Relaxed structures from a DFT study of an O vacancy near the interface of Al2O3 on cation-terminated In0.5Ga0.5As(001)

They can include metastable forms and reference structures, such as a clean host or a free molecule. Learned potentials proposed many of the starting structures, and made any amorphous part.

A periodic cell (Al116As96Ga56H4In56O195), relaxed in HSE06:
523
Lattice="11.849 11.7451 0 -11.849 11.7451 0 0.4268 0.5867 31.418" pbc="T T T"
In -5.33 5.635 0.018
In 0.454 11.86 0.041
In -5.332 17.365 0.024
Ga -2.761 3.128 0.081
O -3.99 10.573 0.122
O 7.861 10.561 0.119
In -11.352 11.844 0.071
Ga -2.749 14.888 0.105
Ga 2.671 3.303 0.233
In -0.429 6.612 0.27
Ga 2.679 15.066 0.253
In -0.405 18.328 0.259
In -5.708 11.795 0.457
In 6.146 11.788 0.455
Ga -8.918 9.162 0.843
Ga 2.904 9.177 0.827
Ga -2.885 9.263 0.833
Ga 8.978 9.251 0.817
As 4.399 4.735 1.521
As 4.406 16.491 1.525
As -1.584 4.709 1.652
As -4.195 13.544 1.659
As 7.655 13.539 1.655
As -1.577 16.459 1.671
As -4.304 19.191 1.746
As -4.308 7.45 1.754
As 1.552 7.47 1.817
As -10.152 13.405 1.826
As 1.684 13.401 1.812
As 1.559 19.208 1.819
As -1.3 10.768 1.868
As 10.551 10.76 1.865
As -7.409 10.623 2.012
As 4.429 10.622 2
In 0.06 3.215 3.107
In -5.909 15.007 3.078
In 0.063 14.954 3.116
In 5.943 15.004 3.074
Ga 3.116 6.086 3.188
Ga -2.817 12.102 3.226
Ga 9.034 12.096 3.222
Ga 3.116 17.829 3.196
Ga -2.943 6.067 3.252
In -5.833 8.958 3.28
In 6.011 8.957 3.264
In 0.091 9.115 3.302
Ga -2.946 17.818 3.259
In 0.093 20.855 3.3
Ga -8.828 12.089 3.403
Ga 3.015 12.091 3.391
As 1.699 4.628 4.625
As -4.201 10.53 4.628
As 7.643 10.527 4.62
As 1.7 16.371 4.631
As -1.522 1.836 4.705
As -4.313 4.617 4.693
As -7.493 7.595 4.734
As -1.532 7.578 4.676
As 4.356 7.596 4.727
As -7.371 13.547 4.72
As 4.474 13.546 4.713
As -1.523 13.582 4.712
As -4.314 16.365 4.696
As -1.531 19.324 4.679
As -10.155 10.535 4.788
As 1.694 10.539 4.787
In 0.114 6.124 6.108
Ga -2.874 9.072 6.144
Ga 8.972 9.075 6.141
In -5.797 11.99 6.127
In 6.049 11.989 6.12
In 0.113 17.869 6.111
In 0.056 0.309 6.151
Ga -2.907 3.22 6.19
Ga 3.052 3.22 6.165
In -5.854 6.131 6.163
In 5.993 6.135 6.162
Ga -8.806 9.079 6.236
Ga 3.044 9.08 6.232
In 0.056 12.054 6.155
Ga -2.909 14.968 6.194
Ga 3.054 14.963 6.166
As 1.68 1.749 7.626
As -1.503 4.69 7.614
As 4.403 4.681 7.642
As -4.254 7.619 7.618
As 1.664 7.592 7.643
As 7.594 7.62 7.617
As -7.408 10.562 7.638
As -1.521 10.553 7.615
As 4.441 10.563 7.636
As 10.326 10.554 7.612
As -4.246 13.464 7.646
As 1.681 13.493 7.628
As 7.602 13.462 7.641
As -1.503 16.436 7.618
As 4.405 16.424 7.644
As 1.663 19.336 7.646
In 0.076 3.21 9.096
Ga 3.043 6.139 9.106
Ga -2.866 6.159 9.079
In -5.841 9.078 9.111
In 0.06 9.079 9.086
In 6.007 9.079 9.11
Ga -8.799 12.025 9.093
Ga -2.872 12.004 9.111
Ga 3.051 12.024 9.093
Ga 8.975 12.004 9.109
In -5.842 14.953 9.097
In 0.077 14.955 9.098
In 6.009 14.951 9.096
Ga -2.868 17.905 9.08
Ga 3.044 17.883 9.107
In 0.058 20.826 9.085
As -4.232 4.694 10.548
As -10.192 10.554 10.542
As 1.658 10.553 10.543
As -4.233 16.44 10.549
As 1.658 4.699 10.566
As -1.507 7.601 10.576
As 4.422 7.586 10.573
As -4.238 10.534 10.579
As 7.611 10.534 10.578
As -7.44 13.496 10.568
As -1.501 13.474 10.578
As 4.41 13.495 10.568
As 10.348 13.474 10.576
As 1.658 16.444 10.567
As -1.508 19.347 10.576
As 4.423 19.331 10.574
Ga -2.86 3.236 12.016
Ga 3.03 3.235 12.005
Ga -2.887 9.046 12.041
Ga 8.961 9.046 12.041
Ga 3.005 9.051 11.977
In -5.804 12.053 12.021
In 6.045 12.053 12.022
Ga -2.861 14.982 12.016
Ga 3.031 14.979 12.006
Ga 3.005 20.797 11.976
In -5.801 6.15 12.067
In 0.09 6.155 12.08
In 6.047 6.15 12.067
In 0.089 12.005 12.066
In 11.937 12.006 12.065
In 0.091 17.901 12.079
As -7.452 10.522 13.363
As 4.397 10.521 13.363
As 1.652 1.819 13.488
As -1.488 4.658 13.543
As 4.418 4.668 13.487
As -1.531 10.501 13.5
As 10.318 10.502 13.499
As -4.226 13.558 13.489
As 1.653 13.563 13.488
As 7.624 13.558 13.489
As -1.487 16.403 13.543
As 4.419 16.413 13.487
As -4.199 7.586 13.581
As 1.664 7.649 13.553
As -4.2 19.331 13.581
As 1.665 19.395 13.552
Ga -8.774 12.026 14.769
Ga 3.075 12.024 14.77
Ga 3.056 6.129 14.944
In -5.861 9.148 14.886
In 5.987 9.147 14.887
Ga -2.861 12.046 14.9
Ga 8.988 12.046 14.9
Ga 3.058 17.875 14.943
In -5.875 14.953 14.999
In 5.975 14.953 14.999
In 0.085 3.233 15.091
Ga -2.826 6.074 15.077
In -0.037 9.01 15.057
In 0.086 14.978 15.09
Ga -2.826 17.818 15.076
In -0.036 20.756 15.055
As -10.254 10.716 16.226
As 1.595 10.715 16.227
As -4.4 10.771 16.312
As 7.449 10.771 16.311
As -7.33 13.234 16.338
As 4.521 13.233 16.337
As 4.505 7.579 16.38
As 4.506 19.325 16.38
As 1.763 4.712 16.494
As -1.476 13.357 16.489
As 10.371 13.358 16.489
As -4.209 16.296 16.53
As 7.64 16.296 16.531
As 1.766 16.456 16.491
As -1.452 7.454 16.679
As -1.451 19.199 16.676
Ga 2.901 9.063 17.415
Ga 2.902 20.81 17.415
Ga -3.087 9.12 17.5
Ga 8.762 9.119 17.498
Ga -8.769 14.665 17.64
Ga 3.083 14.664 17.639
In -5.432 6.458 17.8
In 6.417 6.457 17.799
In 0.416 0.519 18.016
In 0.415 12.263 18.019
Ga -2.977 14.577 18.009
Ga 8.87 14.577 18.012
O 1.538 8.008 18.167
O 1.539 19.754 18.165
In 0.498 6.201 18.309
In -5.75 12.148 18.286
In 6.098 12.148 18.287
In 0.5 17.947 18.302
O -4.461 8.169 18.394
O 7.388 8.168 18.392
O 1.629 2.137 18.593
O 1.631 13.881 18.589
O -3.992 13.247 18.934
O 7.856 13.247 18.935
H -2.212 3.723 19.031
O -7.501 15.087 18.954
O 4.35 15.085 18.953
H -2.212 15.469 19.029
O -9.005 10.024 19.094
O 2.846 10.022 19.095
O -3.075 10.165 19.123
O 8.774 10.163 19.121
O 3.393 6.027 19.525
O 3.399 17.772 19.519
Al 1.385 8.992 19.6
O -7.482 12.456 19.604
O 4.367 12.455 19.603
Al 1.384 20.737 19.599
O -6.091 10.266 19.677
O 5.758 10.265 19.676
O 0.743 4.638 19.769
Al 4.599 4.845 19.8
Al -4.603 9.304 19.761
Al 7.245 9.303 19.759
O 0.748 16.383 19.761
Al 4.603 16.588 19.799
O -5.763 17.586 19.789
O 6.091 17.582 19.789
O -0.306 9.357 19.857
O -0.185 11.785 19.939
O 11.664 11.783 19.934
O -0.308 21.102 19.855
Al 1.18 2.973 20.08
Al -1.63 10.648 20.133
Al 10.217 10.647 20.13
Al -7.778 10.798 20.147
Al 4.072 10.797 20.148
Al 1.182 14.717 20.075
O -0.032 6.97 20.472
O -0.031 18.716 20.466
Al -7.442 14.003 20.583
Al 4.407 14 20.584
O -0.351 2.511 20.829
Al -3.804 13.23 20.755
Al 8.043 13.229 20.757
O -0.349 14.258 20.822
O -5.541 13.962 20.906
O 6.307 13.96 20.908
Al 3.128 6.817 21.007
O 2.301 8.326 20.956
Al 3.132 18.563 21.001
O 2.304 20.072 20.953
O 2.63 2.943 21.095
O -2.244 12.243 21.122
O 9.604 12.241 21.118
O 2.631 14.686 21.092
O -4.621 8.214 21.196
O 7.226 8.215 21.194
Al 0.492 17.271 21.245
Al 0.485 5.526 21.253
Al -0.803 8.352 21.344
Al -0.805 20.095 21.34
Al -5.615 6.715 21.357
Al 6.231 6.718 21.359
O -2.224 9.541 21.408
O -7.062 15.776 21.382
O 4.787 15.774 21.382
O -2.226 21.286 21.408
O -3.244 14.85 21.501
O 8.602 14.848 21.506
Al -0.393 12.602 21.631
Al 11.456 12.595 21.624
O -8.624 10.632 21.798
O 3.227 10.629 21.798
Al -1.519 3.291 21.95
O -4.468 11.944 21.929
O 7.382 11.94 21.929
Al -1.516 15.039 21.942
Al -5.102 15.441 21.911
Al 6.745 15.439 21.918
O 2.15 5.668 21.998
O 4.586 6.933 21.989
O 2.154 17.413 21.991
O 4.588 18.676 21.983
O -0.86 4.917 22.239
O 4.341 12.946 22.175
O -7.506 12.951 22.174
O -0.852 16.663 22.232
Al 3.1 4.091 22.441
O -10.568 12.678 22.385
O 1.282 12.675 22.388
Al 3.099 15.835 22.438
O -4.877 17.189 22.351
O 6.964 17.19 22.359
O -1.914 7.4 22.474
Al -3.317 8.557 22.492
O 0.377 9.057 22.53
Al 2.194 9.259 22.47
O -1.918 19.141 22.468
Al -3.32 20.3 22.491
O 0.379 20.794 22.527
Al 2.195 21.003 22.468
Al -5.826 12.85 22.613
Al 6.021 12.842 22.615
Al -2.833 11.504 22.808
Al 9.019 11.494 22.804
Al -8.943 12.12 22.815
Al 2.906 12.114 22.818
O -0.949 11.446 23.023
O 10.905 11.437 23.012
O -0.804 14.068 23.247
O -0.807 2.328 23.259
O 6.562 14.442 23.363
O -5.284 14.45 23.36
Al -1.538 6.039 23.497
Al -1.526 17.785 23.49
O 1.639 3.752 23.613
O 2.918 8.105 23.631
O 1.64 15.497 23.609
O 2.927 19.852 23.626
O 4.189 4.765 23.698
O -3.262 9.97 23.659
O 8.584 9.963 23.661
O 4.191 16.506 23.695
Al 1.067 2.066 23.788
Al 3.84 6.567 23.805
O -4.206 7.696 23.834
O 7.632 7.689 23.829
Al -0.001 10.236 23.815
Al 1.081 13.807 23.797
Al 3.847 18.311 23.8
Al -0.004 21.971 23.81
Al -4.55 5.998 24.048
O -2.975 12.912 23.964
O 8.883 12.903 23.957
Al -4.516 17.729 24.035
O 1.834 10.338 24.059
O 1.829 22.077 24.062
O -2.849 16.921 24.24
O -2.87 5.191 24.251
O -0.061 6.363 24.443
O -5.643 12.219 24.38
O 6.211 12.206 24.382
O -9.021 13.036 24.357
O 2.827 13.037 24.357
O -0.057 18.115 24.437
Al -4.48 13.531 24.605
Al 7.377 13.515 24.596
Al 1.218 5.112 24.732
Al 1.217 16.859 24.727
O 5.323 18.566 24.725
O 5.301 6.811 24.752
Al -1.498 13.434 24.896
Al 10.342 13.435 24.914
Al 8.205 8.944 25.091
Al -3.635 8.951 25.09
Al 2.437 8.987 25.088
Al 2.44 20.724 25.086
O 0.272 1.462 25.236
O -0.783 9.57 25.239
O 0.274 13.21 25.242
Al -6.774 16.428 25.242
Al 5.065 16.397 25.24
O -5.01 16.538 25.236
O 6.824 16.533 25.244
O 2.665 17.694 25.243
O -0.788 21.309 25.234
O 2.665 5.942 25.258
O -5.459 9.558 25.395
O 6.384 9.554 25.406
O -2.335 7.579 25.549
O -2.344 19.315 25.54
Al -3.287 4.149 25.716
Al -0.411 7.778 25.701
Al -3.268 15.89 25.715
Al -0.41 19.524 25.7
O -1.582 3.368 25.795
O -1.577 15.09 25.796
Al -6.417 8.168 25.886
Al 5.426 8.165 25.904
Al -5.741 11.238 25.854
Al 6.105 11.238 25.865
Al -8.124 13.226 25.88
Al 3.695 13.219 25.895
O -7.195 14.793 25.961
O 4.632 14.784 25.97
O -3.991 14.274 26.074
O 7.869 14.267 26.053
O 1.281 8.321 26.204
O 3.759 8.776 26.209
O 1.284 20.066 26.204
O 3.764 20.507 26.206
O 1.064 4.315 26.315
O -2.057 12.268 26.288
O 9.781 12.253 26.291
O 1.065 16.066 26.309
O -7.24 11.826 26.54
O 4.605 11.834 26.55
O -3.217 9.717 26.681
O 8.631 9.702 26.685
Al -1.522 10.522 26.693
Al 10.32 10.511 26.693
Al 0.771 1.058 26.84
O 4.568 5.368 26.914
Al 0.694 12.893 26.91
O 4.559 17.119 26.895
Al 2.651 5.116 27.02
Al -2.441 6.663 27.048
Al 2.647 16.86 27.008
O -0.681 18.339 27.049
Al -2.44 18.405 27.043
Al -0.398 3.671 27.096
O -0.679 6.579 27.051
O -5.25 7.487 27.08
O 6.604 7.476 27.085
O 0.253 11.239 27.058
O -9.424 13.245 27.119
O 2.396 13.247 27.138
Al -0.349 15.283 27.102
O 0.277 22.931 27.063
O -4.872 12.064 27.205
O 6.976 12.063 27.217
O -3.102 16.802 27.247
O -3.11 5.062 27.254
Al -3.358 13.027 27.356
Al 8.488 13.042 27.379
Al 2.629 8.11 27.586
Al 2.629 19.843 27.586
Al -6.962 15.418 27.727
Al 4.875 15.431 27.731
O -0.267 2.074 27.877
O 1.95 6.466 27.981
Al 7.669 8.839 28.027
Al -4.184 8.854 28.021
O 1.946 18.203 27.976
Al 5.635 6.333 28.126
Al 5.622 18.093 28.119
O 3.136 3.821 28.205
O -0.985 9.479 28.207
O 3.131 15.577 28.208
O -0.987 21.195 28.205
Al -6.409 12.126 28.35
Al 0.291 6.214 28.445
O 4.196 7.575 28.388
O -5.753 9.719 28.445
Al 5.441 12.151 28.356
Al 0.285 17.922 28.422
O 4.194 19.317 28.398
O -2.952 7.484 28.454
O 6.11 9.698 28.461
O -6.911 13.851 28.466
O 4.936 13.87 28.477
O -2.937 14.434 28.51
O 8.773 14.434 28.526
O -5.537 16.353 28.462
O 6.278 16.383 28.472
O -2.959 19.208 28.458
Al 0.394 10.462 28.597
Al 0.4 22.158 28.609
O -0.072 4.503 28.688
O 1.986 9.561 28.658
Al -3.788 15.975 28.71
Al 8.016 15.985 28.718
O -0.053 16.195 28.665
O 1.995 21.278 28.676
O -2.606 12.083 28.825
O 9.258 12.079 28.844
Al -8.742 13.713 28.752
Al 3.102 13.727 28.755
O -8.108 11.912 29.137
O 3.744 11.93 29.146
Al 10.621 13.127 29.238
Al -1.294 13.241 29.154
Al -1.823 8.492 29.443
Al -6.627 8.572 29.418
Al 5.216 8.563 29.424
Al -1.821 20.208 29.443
O -3.371 9.523 29.496
O 8.49 9.511 29.499
O -5.65 7.118 29.748
O -0.38 7.198 29.675
Al -8.792 10.481 29.749
Al 3.05 10.496 29.737
O -0.074 11.851 29.662
O -0.391 18.887 29.671
O -0.056 23.505 29.723
O 6.182 7.097 29.758
Al -3.764 11.171 29.776
Al 8.082 11.158 29.771
O 6.534 12.041 29.832
O -5.313 12.051 29.83
O 1.741 2.131 29.912
O 1.725 13.894 29.897
Al 0.653 3.531 30.018
Al 0.662 15.298 30.043
O -3.532 4.756 30.441
O -3.519 16.482 30.436
O -0.949 2.675 30.557
O -7.643 9.385 30.573
O 4.186 9.388 30.563
O -0.945 14.451 30.552
H -7.7 14.989 30.687
H 4.135 14.999 30.689
O 1.501 4.636 31.071
O 1.505 16.408 31.087
O -1.392 8.801 31.174
O -9.68 10.779 31.235
O 2.14 10.792 31.212
O -1.375 20.523 31.169
